Relaxed structures from a DFT study of Mg substituting for Al at the (101)[010] symmetric tilt grain boundary in θ-CuAl2

They can include metastable forms and reference structures, such as a clean host or a free molecule. Learned potentials proposed many of the starting structures, and made any amorphous part.

A bicrystal and its third vector (Al111Cu56Mg), relaxed in r2SCAN:
168
Lattice="9.0021 -3.8423 0.0001 6.0014 7.6847 -0.0023 -0.0024 -0.0061 26.5127" pbc="T T T"
Cu 6.038 -1.507 0.004
Al 4.075 0.081 0.004
Al 10.076 0.081 0.003
Al 0.997 0.955 0.004
Al 6.999 0.956 0.002
Cu 3.037 2.335 0.004
Cu 9.039 2.335 0.003
Al 7.075 3.922 0.004
Al 13.076 3.922 0
Al 3.999 4.797 0.003
Al 10.001 4.797 0.003
Cu 6.038 6.178 0.002
Al 8.063 -1.408 1.561
Al 5.062 2.432 1.562
Al 11.064 2.433 1.56
Al 8.062 6.275 1.563
Cu 8.965 -3.805 1.952
Cu 5.964 0.038 1.951
Cu 11.967 0.039 1.952
Cu 8.966 3.88 1.953
Al 2.093 1.574 2.365
Al 8.094 1.574 2.364
Al 5.094 5.416 2.363
Al 11.095 5.416 2.362
Al 3.966 0.073 3.494
Al 9.968 0.069 3.491
Al 6.966 3.914 3.489
Al 12.969 3.913 3.492
Cu 8.999 -2.264 3.801
Cu 5.998 1.579 3.802
Cu 12 1.579 3.803
Cu 9 5.423 3.802
Al 6.961 -0.769 4.163
Al 3.962 3.074 4.164
Al 9.962 3.075 4.166
Al 6.961 6.918 4.166
Al 2.041 1.583 5.355
Al 8.038 1.582 5.352
Al 5.04 5.429 5.357
Al 11.039 5.424 5.361
Cu 3.004 -0.759 5.687
Cu 9.003 -0.763 5.683
Cu 6.004 3.083 5.686
Cu 12.004 3.082 5.686
Al 8.042 -3.099 6.031
Al 5.049 0.742 6.031
Al 11.047 0.74 6.028
Al 8.039 4.592 6.024
Al 6.967 -0.757 7.217
Al 3.972 3.088 7.221
Al 9.968 3.098 7.207
Al 6.973 6.934 7.222
Cu 3.018 0.748 7.561
Cu 9.016 0.754 7.551
Cu 6.006 4.602 7.561
Cu 12.012 4.589 7.569
Al 3.98 -1.593 7.893
Al 9.986 -1.599 7.88
Al 12.975 2.25 7.887
Al 6.971 2.254 7.886
Al 8.053 -3.081 9.094
Al 5.068 0.744 9.09
Al 11.064 0.742 9.08
Al 8.043 4.618 9.079
Cu 3.035 2.24 9.445
Cu 9.006 2.28 9.411
Cu 5.998 6.104 9.449
Cu 6.017 -1.6 9.462
Al 8.059 -0.102 9.721
Al 2.044 -0.082 9.754
Al 5.074 3.744 9.757
Al 11.033 3.752 9.771
Al 3.922 -1.572 10.9
Al 9.945 -1.598 10.88
Al 6.954 2.239 10.889
Al 12.909 2.232 10.911
Cu 6.079 -0.06 11.318
Cu 3.107 3.75 11.316
Cu 9.013 3.829 11.293
Cu 6.047 7.638 11.311
Al 6.952 -2.451 11.713
Mg 9.863 1.333 11.74
Al 3.974 1.369 11.694
Al 6.95 5.272 11.687
Cu 8.971 -2.352 13.268
Al 5.039 -0.988 13.269
Al 11.049 -1.001 13.263
Al 1.929 -0.09 13.298
Cu 5.98 1.463 13.272
Cu 12.012 1.467 13.289
Al 14.016 2.883 13.269
Al 7.904 2.997 13.268
Al 4.959 3.727 13.294
Al 10.942 3.739 13.313
Cu 8.984 5.35 13.263
Al 7.918 -0.131 13.542
Al 3.939 1.372 14.848
Al 9.949 1.394 14.812
Al 6.958 5.257 14.848
Al 6.928 -2.488 14.856
Cu 3.055 3.768 15.233
Cu 9.038 3.795 15.227
Cu 6.044 7.623 15.232
Cu 6.01 -0.066 15.256
Al 3.92 -1.595 15.635
Al 9.933 -1.603 15.621
Al 6.923 2.239 15.628
Al 12.928 2.236 15.631
Al 2.042 -0.092 16.769
Al 8.044 -0.104 16.752
Al 5.051 3.741 16.766
Al 11.046 3.746 16.757
Cu 6.007 -1.608 17.096
Cu 3.013 2.239 17.089
Cu 9.014 2.238 17.06
Cu 6.01 6.083 17.084
Al 8.049 -3.097 17.443
Al 11.049 0.743 17.426
Al 8.049 4.588 17.442
Al 5.05 0.745 17.46
Al 3.966 -1.611 18.638
Al 9.972 -1.608 18.628
Al 6.975 2.238 18.627
Al 12.968 2.231 18.629
Cu 9.005 0.736 18.948
Cu 3.004 0.736 18.965
Cu 6.004 4.579 18.961
Cu 12.005 4.574 18.963
Al 6.963 -0.766 19.303
Al 3.964 3.076 19.306
Al 9.963 3.073 19.294
Al 6.966 6.917 19.303
Al 8.039 -3.117 20.493
Al 5.039 0.727 20.494
Al 11.038 0.725 20.487
Al 8.041 4.567 20.49
Cu 2.997 -0.778 20.837
Cu 8.999 -0.777 20.827
Cu 5.999 3.066 20.834
Cu 11.998 3.062 20.832
Al 2.034 1.568 21.167
Al 8.038 1.568 21.159
Al 5.036 5.411 21.165
Al 11.037 5.408 21.166
Al 6.956 -0.784 22.352
Al 3.956 3.058 22.354
Al 9.955 3.056 22.353
Al 6.955 6.899 22.354
Cu 8.994 -2.279 22.713
Cu 5.996 1.563 22.715
Cu 11.995 1.562 22.713
Cu 8.995 5.405 22.715
Al 3.962 0.056 23.027
Al 9.962 0.056 23.021
Al 6.962 3.899 23.026
Al 12.963 3.896 23.026
Al 2.088 1.561 24.155
Al 8.09 1.561 24.153
Al 5.086 5.404 24.156
Al 11.09 5.403 24.154
Cu 8.961 -3.817 24.564
Cu 5.961 0.024 24.564
Cu 11.961 0.025 24.564
Cu 8.961 3.867 24.565
Al 8.061 -1.422 24.956
Al 5.059 2.42 24.958
Al 11.061 2.421 24.958
Al 8.061 6.264 24.956

A bicrystal and its third vector (Al27Cu14Mg), relaxed in r2SCAN:
42
Lattice="3.0007 3.8423 -0.0012 -3.0007 3.8423 -0.0028 0.0071 -0.0139 26.6747" pbc="T T T"
Al 1.078 3.922 0
Cu 0.042 6.176 -0.003
Al -0.934 2.435 1.563
Cu -0.029 0.042 1.951
Al -0.9 5.419 2.362
Al 0.969 3.92 3.493
Cu 0.002 1.587 3.807
Al -2.04 3.08 4.169
Al -0.959 5.441 5.359
Cu -0.001 3.098 5.692
Al 2.035 4.604 6.035
Al -2.042 3.108 7.228
Cu 0.001 4.611 7.575
Al 0.968 2.267 7.895
Al 2.05 4.619 9.109
Cu -0.005 6.129 9.448
Al -0.948 3.743 9.768
Al 0.954 2.244 10.965
Cu -2.933 3.806 11.359
Mg 0.881 5.198 11.791
Cu 0.028 1.463 13.382
Al 1.994 2.947 13.366
Al -1.046 3.707 13.664
Al 0.95 5.216 14.963
Cu 0.023 7.611 15.383
Al 0.941 2.224 15.731
Al -0.947 3.721 16.878
Cu 0.013 6.06 17.216
Al 2.055 4.575 17.579
Al 0.974 2.214 18.767
Cu 0.007 4.555 19.088
Al -2.034 3.056 19.437
Al 2.049 4.551 20.623
Cu 0.009 3.046 20.968
Al -0.945 5.393 21.304
Al -2.03 3.03 22.498
Cu 0.013 1.541 22.854
Al 0.979 3.875 23.168
Al -0.886 5.379 24.303
Cu 2.982 3.848 24.712
Al -0.92 2.401 25.101
Al -1.992 4.782 26.669
